Relaxed structures from a DFT study of cyclo[CCH(O)CHCHCH] adsorbed on Ru(10-15)

They can include metastable forms and reference structures, such as a clean host or a free molecule. Learned potentials proposed many of the starting structures, and made any amorphous part.

A slab (C5H4ORu80), relaxed in rev-vdW-DF2 with the first 40 atoms held:
90
Lattice="12.5651 0 0 -1.1695 10.7792 0 0 0 22.5" pbc="T T F"
Ru 6.883 0.747 6
Ru 6.591 3.442 6
Ru 6.299 6.136 6
Ru 6.006 8.831 6
Ru 0.308 0.034 6.134
Ru 0.016 2.728 6.134
Ru -0.276 5.423 6.134
Ru -0.569 8.118 6.134
Ru 4.544 1.856 6.804
Ru 4.252 4.551 6.804
Ru 3.96 7.246 6.804
Ru 3.667 9.941 6.804
Ru 10.535 1.143 6.937
Ru 10.242 3.838 6.937
Ru 9.95 6.533 6.937
Ru 9.657 9.227 6.937
Ru 2.498 0.271 7.607
Ru 2.205 2.966 7.607
Ru 1.913 5.661 7.607
Ru 1.621 8.355 7.607
Ru 8.196 2.252 7.741
Ru 7.903 4.947 7.741
Ru 7.611 7.642 7.741
Ru 7.318 10.337 7.741
Ru 0.159 1.381 8.411
Ru -0.134 4.075 8.411
Ru -0.426 6.77 8.411
Ru -0.718 9.465 8.411
Ru 6.149 0.667 8.544
Ru 5.857 3.362 8.544
Ru 5.564 6.057 8.544
Ru 5.272 8.752 8.544
Ru 10.385 2.49 9.214
Ru 10.092 5.185 9.214
Ru 9.8 7.88 9.214
Ru 9.508 10.574 9.214
Ru 3.81 1.777 9.348
Ru 3.518 4.471 9.348
Ru 3.225 7.166 9.348
Ru 2.933 9.861 9.348
Ru 8.348 0.917 10.009
Ru 8.067 3.602 10.046
Ru 7.768 6.288 10.025
Ru 7.463 8.986 10.001
Ru 1.766 0.198 10.114
Ru 1.473 2.89 10.116
Ru 1.177 5.582 10.107
Ru 0.892 8.277 10.112
Ru 5.992 2.016 10.798
Ru 5.685 4.715 10.774
Ru 5.418 7.406 10.798
Ru 5.112 10.08 10.802
Ru 11.972 1.29 10.931
Ru 11.702 3.983 10.939
Ru 11.389 6.698 10.94
Ru 11.092 9.387 10.944
Ru 3.929 0.418 11.633
Ru 3.638 3.112 11.636
Ru 3.342 5.814 11.643
Ru 3.049 8.519 11.635
Ru 9.033 7.821 11.722
Ru 8.766 10.469 11.692
Ru 9.318 5.144 11.798
Ru 9.613 2.383 11.889
Ru 1.581 1.543 12.335
Ru 1.323 4.258 12.334
Ru 1.003 6.925 12.332
Ru 0.691 9.621 12.325
Ru 7.526 0.773 12.472
Ru 6.937 6.219 12.471
Ru 6.667 8.876 12.471
Ru 7.226 3.486 12.555
Ru 11.666 5.356 13.062
Ru 11.329 8.07 13.085
Ru 11.044 10.735 13.098
Ru 5.267 1.922 13.238
Ru 11.944 2.652 13.153
Ru 5.004 4.623 13.23
Ru 4.715 7.326 13.231
Ru 4.415 10.005 13.235
C 8.74 3.067 13.832
O 9.812 5.263 13.91
C 9.273 1.755 14.029
H 8.666 0.832 14.229
C 9.593 4.038 14.62
C 10.604 1.846 14.693
C 10.867 3.247 14.939
H 10.986 1.034 15.323
H 9.066 4.303 15.562
H 11.498 3.567 15.773

A slab (C5H4ORu80), relaxed in rev-vdW-DF2 with the first 40 atoms held:
90
Lattice="12.5651 0 0 -1.1695 10.7792 0 0 0 22.5" pbc="T T F"
Ru 6.883 0.747 6
Ru 6.591 3.442 6
Ru 6.299 6.136 6
Ru 6.006 8.831 6
Ru 0.308 0.034 6.134
Ru 0.016 2.728 6.134
Ru -0.276 5.423 6.134
Ru -0.569 8.118 6.134
Ru 4.544 1.856 6.804
Ru 4.252 4.551 6.804
Ru 3.96 7.246 6.804
Ru 3.667 9.941 6.804
Ru 10.535 1.143 6.937
Ru 10.242 3.838 6.937
Ru 9.95 6.533 6.937
Ru 9.657 9.227 6.937
Ru 2.498 0.271 7.607
Ru 2.205 2.966 7.607
Ru 1.913 5.661 7.607
Ru 1.621 8.355 7.607
Ru 8.196 2.252 7.741
Ru 7.903 4.947 7.741
Ru 7.611 7.642 7.741
Ru 7.318 10.337 7.741
Ru 0.159 1.381 8.411
Ru -0.134 4.075 8.411
Ru -0.426 6.77 8.411
Ru -0.718 9.465 8.411
Ru 6.149 0.667 8.544
Ru 5.857 3.362 8.544
Ru 5.564 6.057 8.544
Ru 5.272 8.752 8.544
Ru 10.385 2.49 9.214
Ru 10.092 5.185 9.214
Ru 9.8 7.88 9.214
Ru 9.508 10.574 9.214
Ru 3.81 1.777 9.348
Ru 3.518 4.471 9.348
Ru 3.225 7.166 9.348
Ru 2.933 9.861 9.348
Ru 8.339 0.902 10.004
Ru 8.051 3.594 10.009
Ru 7.762 6.3 10.02
Ru 7.48 8.989 10.023
Ru 1.769 0.186 10.111
Ru 1.477 2.884 10.112
Ru 1.176 5.583 10.12
Ru 0.885 8.274 10.113
Ru 6.002 2.02 10.81
Ru 5.695 4.702 10.791
Ru 5.407 7.42 10.79
Ru 5.124 10.103 10.8
Ru 11.967 1.296 10.933
Ru 11.684 3.982 10.938
Ru 11.404 6.677 10.932
Ru 11.099 9.385 10.938
Ru 3.932 0.44 11.639
Ru 3.632 3.112 11.634
Ru 3.334 5.813 11.642
Ru 9.643 2.382 11.707
Ru 3.036 8.503 11.655
Ru 8.744 10.508 11.734
Ru 9.317 5.086 11.758
Ru 8.993 7.805 11.806
Ru 1.57 1.53 12.323
Ru 1.312 4.218 12.334
Ru 0.993 6.948 12.349
Ru 0.709 9.615 12.332
Ru 7.54 0.813 12.474
Ru 6.921 6.22 12.474
Ru 6.646 8.943 12.474
Ru 7.277 3.548 12.568
Ru 11.925 2.632 13.089
Ru 11.606 5.309 13.075
Ru 11.311 8.035 13.078
Ru 11.026 10.759 13.086
Ru 5.288 1.911 13.238
Ru 4.947 4.619 13.233
Ru 4.682 7.348 13.234
Ru 4.415 10.029 13.227
C 9.726 5.2 13.864
O 9.435 7.675 13.883
C 8.833 4.087 14.224
H 9.19 3.096 14.512
C 7.605 6.1 14.514
C 9.109 6.441 14.514
C 7.556 4.622 14.625
H 6.987 6.66 15.229
H 6.896 4.102 15.325
H 9.47 6.528 15.565

A slab (C5H4ORu80), relaxed in rev-vdW-DF2 with the first 40 atoms held:
90
Lattice="12.5651 0 0 -1.1695 10.7792 0 0 0 22.5" pbc="T T F"
Ru 6.883 0.747 6
Ru 6.591 3.442 6
Ru 6.299 6.136 6
Ru 6.006 8.831 6
Ru 0.308 0.034 6.134
Ru 0.016 2.728 6.134
Ru -0.276 5.423 6.134
Ru -0.569 8.118 6.134
Ru 4.544 1.856 6.804
Ru 4.252 4.551 6.804
Ru 3.96 7.246 6.804
Ru 3.667 9.941 6.804
Ru 10.535 1.143 6.937
Ru 10.242 3.838 6.937
Ru 9.95 6.533 6.937
Ru 9.657 9.227 6.937
Ru 2.498 0.271 7.607
Ru 2.205 2.966 7.607
Ru 1.913 5.661 7.607
Ru 1.621 8.355 7.607
Ru 8.196 2.252 7.741
Ru 7.903 4.947 7.741
Ru 7.611 7.642 7.741
Ru 7.318 10.337 7.741
Ru 0.159 1.381 8.411
Ru -0.134 4.075 8.411
Ru -0.426 6.77 8.411
Ru -0.718 9.465 8.411
Ru 6.149 0.667 8.544
Ru 5.857 3.362 8.544
Ru 5.564 6.057 8.544
Ru 5.272 8.752 8.544
Ru 10.385 2.49 9.214
Ru 10.092 5.185 9.214
Ru 9.8 7.88 9.214
Ru 9.508 10.574 9.214
Ru 3.81 1.777 9.348
Ru 3.518 4.471 9.348
Ru 3.225 7.166 9.348
Ru 2.933 9.861 9.348
Ru 8.342 0.908 10.03
Ru 8.048 3.596 10.006
Ru 7.759 6.293 10
Ru 7.464 8.984 10.002
Ru 1.761 0.191 10.112
Ru 1.477 2.883 10.118
Ru 1.183 5.58 10.108
Ru 0.899 8.278 10.112
Ru 5.993 2.021 10.78
Ru 5.703 4.715 10.792
Ru 5.419 7.403 10.8
Ru 5.123 10.102 10.806
Ru 11.686 3.995 10.939
Ru 11.388 6.688 10.931
Ru 11.106 9.386 10.943
Ru 11.982 1.294 10.952
Ru 3.923 0.418 11.634
Ru 3.352 5.808 11.642
Ru 3.055 8.508 11.641
Ru 3.637 3.12 11.652
Ru 9.352 5.128 11.707
Ru 9.041 7.787 11.724
Ru 8.767 10.468 11.685
Ru 9.607 2.403 11.846
Ru 1.581 1.526 12.342
Ru 1.321 4.242 12.327
Ru 0.998 6.928 12.317
Ru 0.706 9.61 12.333
Ru 7.264 3.518 12.469
Ru 6.967 6.213 12.465
Ru 6.66 8.879 12.47
Ru 7.583 0.763 12.588
Ru 11.899 2.693 13.098
Ru 11.629 5.366 13.083
Ru 11.316 7.997 13.087
Ru 11.03 10.74 13.096
Ru 5.269 1.936 13.222
Ru 5.014 4.64 13.228
Ru 4.731 7.32 13.23
Ru 4.391 9.976 13.239
C 10.132 2.234 13.984
C 8.837 2.893 14.116
H 8.757 3.953 14.396
C 7.834 1.877 14.523
O 9.729 10.677 14.509
C 8.487 0.592 14.598
C 9.98 0.919 14.753
H 6.953 2.147 15.124
H 6.903 10.575 15.221
H 10.108 1.188 15.832
